Relaxed structures from a DFT study of these cases:
- Rh (Fm-3m)
- pseudomorphic Rh on Nb(100)

They can include metastable forms and reference structures, such as a clean host or a free molecule. Learned potentials proposed many of the starting structures, and made any amorphous part.

Whole layers (Nb10Rh), relaxed in r2SCAN+rVV10 with the first 2 atoms held:
11
Lattice="3.2937 0 0 0 3.2937 0 0 0 36.8" pbc="T T F"
Nb 0 0 2
Nb 1.647 1.647 3.647
Nb 3.293 3.293 5.241
Nb 1.645 1.645 6.95
Nb 3.291 3.291 8.577
Nb 1.643 1.643 10.213
Nb 3.288 3.288 11.883
Nb 1.64 1.64 13.529
Nb 3.286 3.286 15.114
Nb 1.639 1.639 16.852
Rh 3.285 3.285 18.06

Whole layers (Nb10Rh), relaxed in PBEsol with the first 2 atoms held:
11
Lattice="3.2714 0 0 0 3.2714 0 0 0 36.5509" pbc="T T F"
Nb 0 0 1.986
Nb 1.636 1.636 3.622
Nb 0 0 5.206
Nb 1.637 1.637 6.903
Nb 0.002 0.002 8.518
Nb 1.638 1.638 10.146
Nb 0.003 0.003 11.803
Nb 1.639 1.639 13.441
Nb 0.003 0.003 15.019
Nb 1.639 1.639 16.745
Rh 0.003 0.003 17.951

Whole layers (Nb10Rh), relaxed in rev-vdW-DF2 with the first 2 atoms held:
11
Lattice="3.2925 0 0 0 3.2925 0 0 0 36.7867" pbc="T T F"
Nb 0 0 1.999
Nb 1.646 1.646 3.646
Nb 3.292 3.292 5.242
Nb 1.645 1.645 6.948
Nb 3.291 3.291 8.574
Nb 1.645 1.645 10.213
Nb 3.291 3.291 11.878
Nb 1.644 1.644 13.528
Nb 3.29 3.29 15.116
Nb 1.643 1.643 16.851
Rh 3.29 3.29 18.071

Whole layers (Nb10Rh), relaxed in RPBE with the first 2 atoms held:
11
Lattice="3.3291 0 0 0 3.3291 0 0 0 37.1956" pbc="T T F"
Nb 0 0 2.022
Nb 1.665 1.665 3.686
Nb 0 0 5.298
Nb 1.666 1.666 7.023
Nb 0.001 0.001 8.666
Nb 1.665 1.665 10.322
Nb 0.001 0.001 12.006
Nb 1.665 1.665 13.673
Nb 0 0 15.274
Nb 1.665 1.665 17.023
Rh 0.001 0.001 18.258

Whole layers (Nb10Rh2), relaxed in r2SCAN+rVV10 with the first 2 atoms held:
12
Lattice="3.2937 0 0 0 3.2937 0 0 0 36.8" pbc="T T F"
Nb 0 0 2
Nb 1.647 1.647 3.647
Nb 3.293 3.293 5.242
Nb 1.643 1.643 6.951
Nb 3.286 3.286 8.577
Nb 1.636 1.636 10.21
Nb 3.28 3.28 11.886
Nb 1.631 1.631 13.518
Nb 3.277 3.277 15.119
Nb 1.63 1.63 16.832
Rh 3.277 3.277 18.196
Rh 1.63 1.63 19.347

Whole layers (Nb10Rh2), relaxed in PBEsol with the first 2 atoms held:
12
Lattice="3.2714 0 0 0 3.2714 0 0 0 36.5509" pbc="T T F"
Nb 0 0 1.986
Nb 1.636 1.636 3.622
Nb 0 0 5.206
Nb 1.637 1.637 6.904
Nb 0.002 0.002 8.519
Nb 1.638 1.638 10.145
Nb 0.002 0.002 11.807
Nb 1.638 1.638 13.432
Nb 0.002 0.002 15.028
Nb 1.638 1.638 16.729
Rh 0.003 0.003 18.089
Rh 1.638 1.638 19.252

Whole layers (Nb10Rh2), relaxed in rev-vdW-DF2 with the first 2 atoms held:
12
Lattice="3.2925 0 0 0 3.2925 0 0 0 36.7867" pbc="T T F"
Nb 0 0 1.999
Nb 1.646 1.646 3.646
Nb 0.001 0.001 5.243
Nb 1.648 1.648 6.949
Nb 0.003 0.003 8.575
Nb 1.65 1.65 10.213
Nb 0.004 0.004 11.885
Nb 1.65 1.65 13.52
Nb 0.004 0.004 15.127
Nb 1.65 1.65 16.837
Rh 0.004 0.004 18.196
Rh 1.65 1.65 19.387

Whole layers (Nb10Rh2), relaxed in RPBE with the first 2 atoms held:
12
Lattice="3.3291 0 0 0 3.3291 0 0 0 37.1956" pbc="T T F"
Nb 0 0 2.022
Nb 1.665 1.665 3.686
Nb 0.001 0.001 5.298
Nb 1.667 1.667 7.023
Nb 0.003 0.003 8.666
Nb 1.668 1.668 10.318
Nb 0.004 0.004 12.009
Nb 1.669 1.669 13.66
Nb 0.004 0.004 15.277
Nb 1.669 1.669 17.01
Rh 0.004 0.004 18.371
Rh 1.669 1.669 19.577

Whole layers (Nb10Rh3), relaxed in r2SCAN+rVV10 with the first 2 atoms held:
13
Lattice="3.2937 0 0 0 3.2937 0 0 0 36.8" pbc="T T F"
Nb 0 0 2
Nb 1.647 1.647 3.647
Nb 3.288 3.288 5.241
Nb 1.63 1.63 6.949
Nb 3.266 3.266 8.577
Nb 1.611 1.611 10.212
Nb 3.252 3.252 11.885
Nb 1.601 1.601 13.522
Nb 3.247 3.247 15.123
Nb 1.6 1.6 16.859
Rh 3.248 3.248 18.171
Rh 1.601 1.601 19.623
Rh 3.248 3.248 20.752

Whole layers (Nb10Rh3), relaxed in PBEsol with the first 2 atoms held:
13
Lattice="3.2714 0 0 0 3.2714 0 0 0 36.5509" pbc="T T F"
Nb 0 0 1.986
Nb 1.636 1.636 3.622
Nb 0.002 0.002 5.206
Nb 1.643 1.643 6.903
Nb 0.013 0.013 8.521
Nb 1.655 1.655 10.149
Nb 0.025 0.025 11.808
Nb 1.665 1.665 13.438
Nb 0.032 0.032 15.035
Nb 1.668 1.668 16.752
Rh 0.033 0.033 18.072
Rh 1.669 1.669 19.512
Rh 0.033 0.033 20.652

Whole layers (Nb10Rh3), relaxed in rev-vdW-DF2 with the first 2 atoms held:
13
Lattice="3.2925 0 0 0 3.2925 0 0 0 36.7867" pbc="T T F"
Nb 0 0 1.999
Nb 1.646 1.646 3.646
Nb 3.291 3.291 5.243
Nb 1.641 1.641 6.949
Nb 3.282 3.282 8.577
Nb 1.632 1.632 10.216
Nb 3.275 3.275 11.885
Nb 1.627 1.627 13.527
Nb 3.274 3.274 15.132
Nb 1.628 1.628 16.86
Rh 3.275 3.275 18.179
Rh 1.63 1.63 19.643
Rh 3.276 3.276 20.794

Whole layers (Nb10Rh3), relaxed in RPBE with the first 2 atoms held:
13
Lattice="3.3291 0 0 0 3.3291 0 0 0 37.1956" pbc="T T F"
Nb 0 0 2.022
Nb 1.665 1.665 3.686
Nb 0.001 0.001 5.298
Nb 1.668 1.668 7.023
Nb 0.007 0.007 8.668
Nb 1.674 1.674 10.322
Nb 0.013 0.013 12.011
Nb 1.679 1.679 13.669
Nb 0.016 0.016 15.286
Nb 1.681 1.681 17.037
Rh 0.016 0.016 18.358
Rh 1.681 1.681 19.858
Rh 0.016 0.016 21.009

Whole layers (Nb10Rh), relaxed in r2SCAN+rVV10 with the first 2 atoms held:
11
Lattice="3.2937 0 0 0 3.2937 0 0 0 36.8" pbc="T T F"
Nb 0 0 2
Nb 1.647 1.647 3.647
Nb 0.001 0.001 5.239
Nb 1.647 1.647 6.956
Nb 3.292 3.292 8.571
Nb 1.644 1.644 10.203
Nb 3.29 3.29 11.901
Nb 1.643 1.643 13.476
Nb 3.289 3.289 15.061
Rh 1.642 1.642 16.739
Nb 3.289 3.289 17.899

Whole layers (Nb10Rh), relaxed in PBEsol with the first 2 atoms held:
11
Lattice="3.2714 0 0 0 3.2714 0 0 0 36.5509" pbc="T T F"
Nb 0 0 1.986
Nb 1.636 1.636 3.622
Nb 3.271 3.271 5.203
Nb 1.634 1.634 6.908
Nb 3.27 3.27 8.512
Nb 1.634 1.634 10.137
Nb 3.269 3.269 11.824
Nb 1.633 1.633 13.389
Nb 3.268 3.268 14.977
Rh 1.632 1.632 16.619
Nb 3.268 3.268 17.823

Whole layers (Nb10Rh), relaxed in rev-vdW-DF2 with the first 2 atoms held:
11
Lattice="3.2925 0 0 0 3.2925 0 0 0 36.7867" pbc="T T F"
Nb 0 0 1.999
Nb 1.646 1.646 3.646
Nb 0 0 5.24
Nb 1.646 1.646 6.953
Nb 0 0 8.57
Nb 1.647 1.647 10.204
Nb 0 0 11.9
Nb 1.647 1.647 13.48
Nb 0.001 0.001 15.071
Rh 1.647 1.647 16.735
Nb 0.001 0.001 17.942

Whole layers (Nb10Rh), relaxed in RPBE with the first 2 atoms held:
11
Lattice="3.3291 0 0 0 3.3291 0 0 0 37.1956" pbc="T T F"
Nb 0 0 2.022
Nb 1.665 1.665 3.686
Nb 0 0 5.295
Nb 1.664 1.664 7.028
Nb 3.329 3.329 8.661
Nb 1.664 1.664 10.311
Nb 3.328 3.328 12.026
Nb 1.663 1.663 13.621
Nb 3.327 3.327 15.224
Rh 1.662 1.662 16.921
Nb 3.327 3.327 18.11
